Relaxed crystal structures

YMg2PO6 (R-3), relaxed in r2SCAN+rVV10:
{"group": "R-3", "cell": {"a": 5.259, "c": 12.817}, "sites": [["Y", "3a", 0, 0, 0], ["Mg", "6c", 0, 0, 0.287], ["P", "3b", 0, 0, 0.5], ["O", "18f", 0.005, 0.2677, 0.5795]]}

YMg2PO6 (Cmc21), relaxed in r2SCAN+rVV10:
{"group": "Cmc2_1", "cell": {"a": 7.938, "b": 10.496, "c": 5.495}, "sites": [["Y", "4a", 0, 0.1009, 0.25], ["Mg", "8b", 0.297, 0.0903, 0.7297], ["P", "4a", 0, 0.3189, 0.7814], ["O", "8b", 0.1704, 0.0064, -0.0123], ["O", "8b", 0.1579, 0.2565, 0.6734], ["O", "4a", 0, 0.3033, 1.0696], ["O", "4a", 0, 0.4626, 0.7336]]}

YMg2PO6 (C2/c), relaxed in r2SCAN+rVV10:
{"group": "C2/c", "cell": {"a": 11.603, "b": 6.257, "c": 6.761, "beta": 102.48}, "sites": [["Y", "4e", 0, 0.181, 0.25], ["P", "4e", 0, 0.6722, 0.25], ["Mg", "8f", 0.2651, 0.4152, 0.369], ["O", "8f", 0.0419, 0.8256, 0.1008], ["O", "8f", 0.0982, 0.5253, 0.3596], ["O", "8f", 0.1939, 0.1215, 0.3239]]}

YMg2PO6 (P-1), relaxed in r2SCAN+rVV10:
{"group": "P-1", "cell": {"a": 6.051, "b": 5.92, "c": 28.686, "alpha": 93.35, "beta": 89.4, "gamma": 120.72}, "sites": [["Y", "2i", 0.2551, 0.2642, 0.0408], ["Y", "2i", 0.2652, 0.7923, 0.122], ["Y", "2i", 0.7765, 0.322, 0.2045], ["Y", "2i", 0.7819, 0.8446, 0.2816], ["P", "2i", 0.755, 0.2641, 0.0406], ["P", "2i", 0.7653, 0.7928, 0.1225], ["P", "2i", 0.2743, 0.3191, 0.2026], ["P", "2i", 0.2903, 0.8568, 0.2877], ["O", "2i", 0.8272, 0.0863, 0.0109], ["O", "2i", 0.0015, 0.4424, 0.0703], ["O", "2i", 0.6755, 0.4212, 0.0109], ["O", "2i", 0.5159, 0.1064, 0.0703], ["O", "2i", 0.6934, 0.9707, 0.1523], ["O", "2i", 0.5191, 0.6145, 0.0927], ["O", "2i", 0.8445, 0.6355, 0.1523], ["O", "2i", 0.0041, 0.9502, 0.0927], ["O", "2i", 0.347, 0.141, 0.1732], ["O", "2i", 0.519, 0.4928, 0.2326], ["O", "2i", 0.1952, 0.4774, 0.1732], ["O", "2i", 0.0378, 0.1678, 0.2328], ["O", "2i", 0.2729, 0.0591, 0.3227], ["O", "2i", 0.0515, 0.696, 0.2559], ["O", "2i", 0.3276, 0.6744, 0.3207], ["O", "2i", 0.523, -0.0032, 0.2562], ["O", "2i", 0.8215, 0.1101, 0.339], ["O", "2i", 0.7906, 0.6173, 0.3374], ["Mg", "2i", 0.9788, 0.9553, 0.3764], ["Mg", "2i", 0.5055, 0.9679, 0.376], ["Mg", "2i", 0.9726, 0.4626, 0.3666], ["Mg", "2i", 0.4854, 0.4524, 0.3726], ["O", "2i", 0.1688, 0.3111, 0.4138], ["O", "2i", 0.6517, 0.3047, 0.4161], ["O", "2i", 0.1625, 0.8067, 0.4143], ["O", "2i", 0.6517, 0.8038, 0.4177], ["Mg", "2i", 0.328, 0.6518, 0.4573], ["Mg", "2i", 0.826, 0.6503, 0.4576], ["Mg", "2i", 0.3309, 0.1539, 0.4582], ["Mg", "2i", 0.829, 0.1557, 0.4579], ["O", "1b", 0, 0, 0.5], ["O", "1f", 0.5, 0, 0.5], ["O", "1g", 0, 0.5, 0.5], ["O", "1h", 0.5, 0.5, 0.5]]}

YMg2PO6 (C2), relaxed in r2SCAN+rVV10:
{"group": "C2", "cell": {"a": 10.182, "b": 6.016, "c": 26.578, "beta": 87.08}, "sites": [["Y", "2a", 0, 0, 0], ["Y", "4c", 0.2385, 0.7498, 0.088], ["Y", "4c", 0.9755, 0.4975, 0.1767], ["Y", "4c", 0.228, 0.2531, 0.2628], ["P", "2a", 0, 0.4999, 0], ["P", "4c", 0.2383, 0.2498, 0.0884], ["P", "4c", 0.9782, 0.001, 0.1756], ["P", "4c", 0.2042, 0.7569, 0.2672], ["O", "4c", 0.0786, 0.6595, 0.0325], ["O", "4c", 0.9108, 0.3404, 0.0316], ["O", "4c", 0.3192, 0.0896, 0.1198], ["O", "4c", 0.1571, 0.0909, 0.0567], ["O", "4c", 0.1518, 0.4097, 0.1212], ["O", "4c", 0.3253, 0.409, 0.0557], ["O", "4c", 0.0535, 0.159, 0.2092], ["O", "4c", 0.9008, 0.16, 0.1425], ["O", "4c", 0.8858, 0.8417, 0.206], ["O", "4c", 0.0678, 0.8385, 0.1449], ["O", "4c", 0.283, 0.6013, 0.2999], ["O", "4c", 0.1193, 0.5927, 0.2377], ["O", "4c", 0.1261, 0.9173, 0.3028], ["O", "4c", 0.2926, 0.9034, 0.2317], ["O", "4c", 0.3488, 0.2002, 0.3229], ["Mg", "4c", 0.2775, 0.4609, 0.3698], ["Mg", "4c", 0.2679, 0.9848, 0.3698], ["Mg", "4c", 0.006, 0.7331, 0.3663], ["O", "4c", 0.4283, 0.4666, 0.4109], ["O", "4c", 0.4266, 0.9842, 0.4102], ["O", "4c", 0.1828, 0.2262, 0.4108], ["O", "4c", 0.1794, 0.721, 0.4029], ["Mg", "4c", 0.0866, 0.4678, 0.4526], ["Mg", "4c", 0.0869, 0.9838, 0.4537], ["Mg", "4c", 0.3395, 0.224, 0.4577], ["Mg", "4c", 0.3461, 0.726, 0.4531], ["O", "2b", 0, 0.2259, 0.5], ["O", "2b", 0, 0.7252, 0.5], ["O", "4c", 0.2503, 0.4748, 0.5001]]}

YMg2PO6 (P-1), relaxed in r2SCAN+rVV10:
{"group": "P-1", "cell": {"a": 6.057, "b": 6.005, "c": 28.059, "alpha": 94.99, "beta": 88.69, "gamma": 120.08}, "sites": [["Y", "2i", 0.2552, 0.2693, 0.0409], ["Y", "2i", 0.2656, 0.8079, 0.1231], ["Y", "2i", 0.7783, 0.3471, 0.2044], ["Mg", "2i", 0.7701, 0.8494, 0.2727], ["P", "2i", 0.7553, 0.2694, 0.0411], ["P", "2i", 0.7659, 0.8077, 0.1226], ["P", "2i", 0.275, 0.3452, 0.2056], ["P", "2i", 0.3006, 0.8918, 0.2838], ["O", "2i", 0.8276, 0.0899, 0.0106], ["O", "2i", 0.0009, 0.4478, 0.0714], ["O", "2i", 0.6746, 0.4201, 0.0107], ["O", "2i", 0.5182, 0.1202, 0.0716], ["O", "2i", 0.695, 0.988, 0.1533], ["O", "2i", 0.52, 0.6304, 0.0923], ["O", "2i", 0.8451, 0.6549, 0.1527], ["O", "2i", 0.0032, 0.9572, 0.0922], ["O", "2i", 0.3426, 0.1614, 0.1751], ["O", "2i", 0.5263, 0.5224, 0.2342], ["O", "2i", 0.1955, 0.4973, 0.1749], ["O", "2i", 0.0427, 0.2083, 0.2378], ["O", "2i", 0.299, 0.0801, 0.3267], ["O", "2i", 0.0546, 0.7587, 0.2538], ["O", "2i", 0.3227, 0.6899, 0.313], ["O", "2i", 0.537, 1.0224, 0.254], ["O", "2i", 0.8001, 0.0561, 0.3331], ["O", "2i", 0.7732, 0.6016, 0.331], ["Mg", "2i", 0.9722, 0.9332, 0.371], ["Mg", "2i", 0.5004, 0.9473, 0.3732], ["Y", "2i", 0.9814, 0.4412, 0.3531], ["Mg", "2i", 0.4871, 0.4288, 0.3702], ["O", "2i", 0.1668, 0.2967, 0.412], ["O", "2i", 0.6538, 0.292, 0.4141], ["O", "2i", 0.1624, 0.7997, 0.4134], ["O", "2i", 0.6484, 0.7899, 0.416], ["Mg", "2i", 0.3275, 0.6457, 0.4567], ["Mg", "2i", 0.8269, 0.6454, 0.4565], ["Mg", "2i", 0.3294, 0.1476, 0.4573], ["Mg", "2i", 0.8288, 0.1482, 0.4569], ["O", "1b", 0, 0, 0.5], ["O", "1f", 0.5, 0, 0.5], ["O", "1g", 0, 0.5, 0.5], ["O", "1h", 0.5, 0.5, 0.5]]}

YMg2PO6 (P212121), relaxed in r2SCAN+rVV10:
{"group": "P2_12_12_1", "cell": {"a": 10.471, "b": 5.537, "c": 7.923}, "sites": [["Y", "4a", 0.101, 0.2992, 0.2712], ["Mg", "4a", 0.0932, 0.7728, 0.9394], ["Mg", "4a", 0.0724, 0.7694, 0.5388], ["P", "4a", 0.1895, 0.1943, 0.7162], ["O", "4a", 0.9922, 0.0338, 0.4208], ["O", "4a", 0.97, 0.5329, 0.4215], ["O", "4a", 0.0509, 0.275, 0.7474], ["O", "4a", 0.1929, -0.0928, 0.7247], ["O", "4a", 0.2809, 0.3004, 0.8469], ["O", "4a", 0.228, 0.2739, 0.5375]]}

YMg2PO6 (P-1), relaxed in r2SCAN+rVV10:
{"group": "P-1", "cell": {"a": 6.13, "b": 5.972, "c": 14.436, "alpha": 85.28, "beta": 88.55, "gamma": 121.08}, "sites": [["Y", "2i", 0.2339, 0.7255, 0.0828], ["Y", "2i", 0.1954, 0.1715, 0.2331], ["P", "2i", 0.7319, 0.7234, 0.0772], ["P", "2i", 0.7033, 0.1818, 0.2469], ["O", "2i", 0.8202, 0.5749, 0.0186], ["O", "2i", 0.9582, 0.8664, 0.1371], ["O", "2i", 0.6704, 0.9102, 0.0187], ["O", "2i", 0.4804, 0.5447, 0.1379], ["O", "2i", 0.6706, 0.3485, 0.3181], ["O", "2i", 0.484, 0.0561, 0.1833], ["O", "2i", 0.7191, 0.9664, 0.3118], ["O", "2i", 0.9525, 0.351, 0.1843], ["O", "2i", 0.2097, 0.3825, 0.3466], ["O", "2i", 0.1743, 0.8894, 0.3434], ["Mg", "2i", 0.3439, 0.19, 0.4225], ["Mg", "2i", 0.874, 0.203, 0.4216], ["Mg", "2i", 0.3396, 0.7075, 0.4012], ["Mg", "2i", 0.8493, 0.6814, 0.4144], ["O", "1b", 0, 0, 0.5], ["O", "1f", 0.5, 0, 0.5], ["O", "1g", 0, 0.5, 0.5], ["O", "1h", 0.5, 0.5, 0.5]]}

YMg2PO6 (P-1), relaxed in r2SCAN+rVV10:
{"group": "P-1", "cell": {"a": 6.493, "b": 6.522, "c": 6.715, "alpha": 93.34, "beta": 118.63, "gamma": 103.78}, "sites": [["Y", "2i", 0.0226, 0.2999, 0.1511], ["Mg", "2i", 0.0687, 0.8641, 0.3862], ["Mg", "2i", 0.4984, 0.7287, 0.312], ["P", "2i", 0.4657, 0.2132, 0.1555], ["O", "2i", 0.1389, 0.6578, 0.2197], ["O", "2i", 0.142, 0.1872, 0.476], ["O", "2i", 0.1937, 0.0908, 0.9678], ["O", "2i", 0.3792, 0.7074, 0.9557], ["O", "2i", 0.4261, 0.9314, 0.6753], ["O", "2i", 0.4483, 0.4041, 0.2857]]}
